Relaxed crystal structures

Cu3SI2 (Imm2), relaxed in r2SCAN:
{"group": "Imm2", "cell": {"a": 4.029, "b": 12.285, "c": 5.72}, "sites": [["Cu", "2a", 0, 0, 0], ["Cu", "4d", 0, 0.3536, 0.1133], ["S", "2b", 0, 0.5, 0.3332], ["I", "4d", 0, 0.163, 0.3205]]}

Sc3N2S (P-3m1), relaxed in r2SCAN:
{"group": "P-3m1", "cell": {"a": 3.306, "c": 8.426}, "sites": [["Sc", "1a", 0, 0, 0], ["Sc", "2d", "1/3", "2/3", 0.2905], ["N", "2d", "1/3", "2/3", 0.8427], ["S", "1b", 0, 0, 0.5]]}
